Relaxed structures from a DFT study of the aqueous cleavage of the Si-Si bond of Si(SiH3)2(OH)-SiH3 (a cluster model of silicon) by water; 6 further explicit waters

They can include metastable forms and fragments. Learned potentials proposed many of the starting structures.

The reactants' complex (24 H, 8 O and 4 Si atoms, singlet), relaxed in B3LYP-D4 in a continuum of water:
36
pbc="F F F"
O 0.114 0.113 -0.719
Si 0.347 0.306 -2.368
Si 2.496 -0.435 -2.976
Si -1.286 -0.894 -3.566
Si 0.132 2.607 -2.782
O 1.419 1.44 1.37
O -0.516 -0.836 3.928
O 0.343 -2.191 0.514
O -0.848 1.704 2.987
O 1.888 -1.003 2.495
O -2.196 0.733 0.733
O -2.084 -1.775 1.805
H 0.219 -0.804 -0.31
H 2.658 -1.885 -2.682
H 3.541 0.312 -2.226
H 2.714 -0.223 -4.432
H -1.073 -0.718 -5.028
H -2.652 -0.413 -3.225
H -1.211 -2.346 -3.249
H -1.201 3.097 -2.341
H 1.18 3.374 -2.056
H 0.278 2.865 -4.239
H 0.992 1.072 0.565
H 0.662 1.679 1.95
H 0.378 -0.975 3.544
H -2.914 -2.274 1.788
H 0.97 -1.915 1.221
H -0.535 -2.207 0.958
H -1.082 2.363 3.657
H -0.76 0.836 3.463
H 2.801 -1.162 2.776
H 1.864 -0.086 2.114
H -1.821 1.197 1.513
H -1.422 0.6 0.142
H -1.122 -1.265 3.284
H -2.274 -0.892 1.393

The products' complex (24 H, 8 O and 4 Si atoms, singlet), relaxed in B3LYP-D4 in a continuum of water:
36
pbc="F F F"
O 0.313 -0.402 -0.873
Si -0.23 1.16 -1.012
Si 1.454 2.277 -2.22
Si -2.376 1.254 -1.98
Si -0.36 -2.123 -3.542
O 1.641 1.492 2.158
O -1.072 -1.962 0.784
O 2.586 -0.677 0.658
O 0.053 -0.03 3.877
O -2.047 0.309 2.142
O -0.427 1.831 0.498
O 1.109 -2.22 2.488
H 0.164 -0.805 -3.968
H 2.749 2.201 -1.491
H 1.099 3.711 -2.398
H 1.635 1.67 -3.565
H -3.292 0.293 -1.308
H -2.944 2.622 -1.838
H -2.322 0.921 -3.427
H -1.585 -1.946 -2.728
H 0.667 -2.858 -2.767
H -0.704 -2.915 -4.752
H 2.131 0.786 1.68
H 1.163 1.013 2.872
H -1.58 -1.271 1.263
H -0.24 -1.032 -0.32
H 3.418 -0.844 0.191
H 1.885 -0.622 -0.033
H 0.797 -1.512 3.093
H -0.119 0.099 4.821
H -0.809 0.103 3.414
H -2.935 0.653 2.32
H -1.606 0.969 1.557
H 0.364 1.789 1.115
H -0.326 -2.169 1.399
H 1.743 -1.765 1.893

An intermediate (24 H, 8 O and 4 Si atoms, singlet), relaxed in B3LYP-D4 in a continuum of water:
36
pbc="F F F"
O -0.931 -0.648 0.048
Si 0.269 -1.235 1.153
Si 0.185 -0.607 3.426
Si 2.053 -2.577 0.394
Si -1.07 -3.29 1.643
O -2.174 1.853 0.102
O 1.187 0.341 0.686
O -1.617 2.376 -2.581
O 0.209 2.645 0.666
O -0.555 -0.139 -2.639
O 0.876 3.308 -1.735
O 1.993 0.786 -1.946
H -1.843 0.925 0.11
H 1.306 0.264 3.887
H -1.07 0.17 3.65
H 0.132 -1.779 4.345
H 2.157 -3.852 1.16
H 3.402 -1.938 0.419
H 1.79 -2.953 -1.026
H -2.444 -3.064 2.212
H -1.323 -4.209 0.48
H -0.387 -4.155 2.657
H -0.786 2.447 0.533
H -2.165 2.096 -0.852
H -1.703 -1.232 -0.007
H 2.028 0.392 1.165
H -1.321 1.451 -2.767
H -2.194 2.63 -3.318
H 0.638 1.676 0.724
H 0.512 3.003 -0.249
H -0.862 -0.897 -3.158
H -0.686 -0.387 -1.692
H 0.002 3.141 -2.156
H 1.381 2.475 -1.916
H 1.227 0.392 -2.413
H 1.784 0.592 -1.002

An intermediate (24 H, 8 O and 4 Si atoms, singlet), relaxed in B3LYP-D4 in a continuum of water:
36
pbc="F F F"
O -0.096 -1.511 -0.024
Si 1.18 -0.92 0.865
Si 0.657 -0.817 3.159
Si 3.013 -2.286 0.313
Si -2.854 -1.77 1.701
O -2.461 1.206 0.089
O 1.528 0.653 0.437
O -1.72 1.3 -2.332
O -0.248 2.678 0.766
O -0.156 -0.754 -2.614
O 0.074 3.09 -1.975
O 1.928 1.022 -2.205
H -2.38 0.298 0.477
H -0.251 0.321 3.457
H 0.029 -2.08 3.623
H 1.915 -0.615 3.931
H 2.763 -3.693 0.727
H 4.252 -1.814 0.988
H 3.246 -2.266 -1.157
H -4.296 -1.929 1.243
H -2.594 -3.207 2.122
H -3.121 -1.18 3.076
H -1.725 1.733 0.487
H -2.083 1.203 -1.358
H -1.014 -1.46 0.415
H 1.783 0.816 -0.511
H -1.174 0.463 -2.516
H -0.001 3.151 -0.995
H -0.099 3.23 1.548
H 0.448 1.974 0.785
H -0.327 -1.466 -3.25
H -0.166 -1.163 -1.709
H 0.866 2.526 -2.121
H -1.026 2.065 -2.262
H 1.324 0.324 -2.549
H 2.787 0.879 -2.63
